Relaxed surfaces of YCoC (Pmmm)

Miller indices refer to the conventional cell with roughly a = 3.6 Å, b = 3.6 Å, c = 10.4 Å. A slab's termination, or an adsorbate's site, needn't be the most stable one. Unless it was free, the lattice is the bulk crystal's, which may come from another functional.

A (013) slab (30 C, 30 Co and 30 Y atoms), relaxed in r2SCAN with the first 36 atoms held:
90
Lattice="7.2648 0 0 3.6324 15.0789 0 0 0 26.6282" pbc="T T F"
Y 0 0 11.417
Y 3.632 0 11.417
Co 1.816 2.505 11.408
C 3.632 2.539 11.444
Co 5.449 2.505 11.408
C 7.265 2.539 11.444
Y 3.632 5.037 11.429
Y 7.265 5.037 11.429
Co 1.816 7.539 11.417
Co 5.449 7.539 11.417
Y 3.632 10.042 11.406
Y 7.265 10.042 11.406
C 3.632 12.54 11.39
C 7.265 12.54 11.39
Co 5.449 12.574 11.426
Co 9.081 12.574 11.426
C 1.816 6.236 12.673
C 5.449 6.236 12.673
Y 3.632 2.43 13.94
Y 7.265 2.43 13.94
Co 1.816 4.932 13.928
Co 5.449 4.932 13.928
Y 3.632 7.434 13.917
Y 7.265 7.434 13.917
C 3.632 9.933 13.902
C 7.265 9.933 13.902
Co 5.449 9.967 13.937
Co 9.081 9.967 13.937
Y 3.632 12.472 13.928
Y 7.265 12.472 13.928
Co 5.449 14.977 13.92
Co 9.081 14.977 13.92
C 3.632 15.011 13.955
C 7.265 15.011 13.955
C 1.816 3.629 15.184
C 5.449 3.629 15.184
C 3.632 0.126 8.891
C 7.264 0.174 8.892
C 3.632 5.035 8.936
C 7.265 5.102 8.938
Y 3.633 7.427 8.901
Y 7.265 7.516 8.913
Y 3.632 12.838 8.914
Y 7.264 12.77 8.936
Co 1.815 0.219 9.029
Co 5.449 0.219 9.029
Y 3.632 2.591 8.981
Y 7.264 2.633 8.977
Co 1.817 5.046 9.029
Co 5.447 5.046 9.029
Co 5.073 10.066 9.07
Co 9.456 10.066 9.07
C 5.442 11.531 9.851
C 9.086 11.531 9.851
C 5.42 8.647 10.02
C 9.111 8.647 10.02
Y 3.633 4.863 16.41
Y 7.265 4.863 16.409
C 3.631 7.373 16.429
C 7.264 7.373 16.429
Y 3.631 9.912 16.421
Y 7.264 9.913 16.422
Y 3.634 14.982 16.378
Y 7.266 14.983 16.38
Co 1.817 2.383 16.515
Co 5.451 2.383 16.515
Co 1.815 7.452 16.508
Co 5.447 7.452 16.508
C 3.631 12.469 16.611
C 7.263 12.471 16.612
Co 5.447 12.505 16.696
Co 9.08 12.505 16.696
C 1.82 1.057 17.802
C 5.452 1.057 17.802
Co 5.45 14.397 18.432
Co 9.083 14.396 18.43
Co 1.817 4.733 18.807
Co 5.449 4.733 18.807
Co 5.447 9.612 18.793
Co 9.08 9.611 18.793
Y 3.634 2.292 18.868
Y 7.266 2.294 18.867
C 3.633 4.729 18.898
C 7.265 4.73 18.898
Y 3.631 7.222 18.88
Y 7.264 7.222 18.88
C 3.631 9.698 18.961
C 7.263 9.7 18.96
Y 3.632 12.126 19.04
Y 7.264 12.129 19.041

A (001) slab (12 C, 12 Co and 12 Y atoms, net moment 1.5 μB), relaxed in r2SCAN:
36
Lattice="7.2399 0 0 0 7.2648 0 0 0 25.7612" pbc="T T F"
Y 3.62 0 7.797
Y 3.62 3.632 7.797
C 5.254 0.003 9.478
Co 2.167 1.816 9.513
Co 5.046 1.816 9.507
C 1.985 3.636 9.478
C 5.254 3.629 9.478
Co 2.194 5.449 9.507
Co 5.073 5.449 9.513
C 1.985 7.262 9.478
Y 0 0 10.89
Y 0 3.632 10.89
Y 3.62 0 11.365
Y 3.62 3.632 11.365
C 0.004 1.816 12.657
C 7.236 5.449 12.657
Co 1.81 1.816 12.881
Co 5.43 1.816 12.881
Co 1.81 5.449 12.881
Co 5.43 5.449 12.881
C 3.616 1.816 13.105
C 3.624 5.449 13.105
Y 0 0 14.396
Y 0 3.632 14.396
Y 3.62 0 14.871
Y 3.62 3.632 14.871
Co 1.453 1.816 16.248
Co 5.786 5.449 16.248
C 5.605 0.003 16.284
Co 5.814 1.816 16.254
C 1.635 3.636 16.284
C 5.605 3.629 16.284
Co 1.426 5.449 16.254
C 1.635 7.262 16.284
Y 0 0 17.965
Y 0 3.632 17.965

A (102) slab (24 C, 24 Co and 24 Y atoms), relaxed in r2SCAN:
72
Lattice="7.2399 0 0 0 12.7364 0 0 0 27.2342" pbc="T T F"
Y 0.004 0.072 7.918
Y 3.624 7.813 8.743
Y 0.004 7.864 8.703
Co 2.193 10.887 8.796
Co 5.055 10.887 8.796
C 1.652 1.406 8.878
C 5.596 1.406 8.878
C 3.623 5.349 9.064
C 0.003 5.462 9.081
Co 1.817 5.49 9.162
Co 5.43 5.49 9.162
Y 3.624 2.747 9.444
C 1.838 9.275 9.527
C 5.41 9.275 9.527
Y 0.004 2.987 9.577
Co 1.907 0.112 10.079
Co 5.34 0.112 10.079
Y 0.004 10.632 10.743
Co 1.772 8.137 10.996
Co 5.476 8.136 10.996
Y 3.624 10.499 11.041
Y 3.624 5.67 11.542
Y 0.004 5.729 11.588
C 1.824 12.085 11.752
C 5.424 12.085 11.752
C 3.624 3.19 12.015
C 0.004 3.242 12.072
Co 1.818 3.247 12.075
Co 5.429 3.247 12.075
C 1.827 7.157 12.51
C 5.42 7.157 12.51
Y 0.004 0.812 12.66
Y 3.624 0.79 12.69
Co 1.745 11.103 13.269
Co 5.503 11.103 13.269
Y 0.004 8.656 13.538
Y 3.624 8.529 13.696
Co 1.883 6.082 13.965
Co 5.365 6.082 13.965
Y 0.004 3.658 14.544
Y 3.624 3.637 14.575
C 1.801 10.028 14.725
C 5.447 10.028 14.725
Co 1.81 1.202 15.159
C 3.624 1.207 15.162
Co 5.438 1.202 15.159
C 0.004 1.259 15.219
C 1.804 5.1 15.482
C 5.444 5.1 15.482
Y 3.624 11.456 15.646
Y 0.004 11.515 15.693
Y 0.004 6.686 16.194
Co 1.856 9.049 16.238
Co 5.392 9.048 16.238
Y 3.624 6.553 16.491
Co 1.72 4.336 17.155
Co 5.527 4.336 17.155
Y 3.624 1.462 17.657
C 1.79 7.91 17.708
C 5.458 7.91 17.708
Y 0.004 1.702 17.79
Co 1.81 11.695 18.072
Co 5.437 11.695 18.072
C 3.623 11.723 18.153
C 0.003 11.836 18.17
C 1.976 3.043 18.356
C 5.272 3.043 18.356
Co 1.435 6.298 18.438
Co 5.813 6.298 18.438
Y 3.624 9.321 18.531
Y 0.004 9.372 18.491
Y 3.624 4.376 19.316
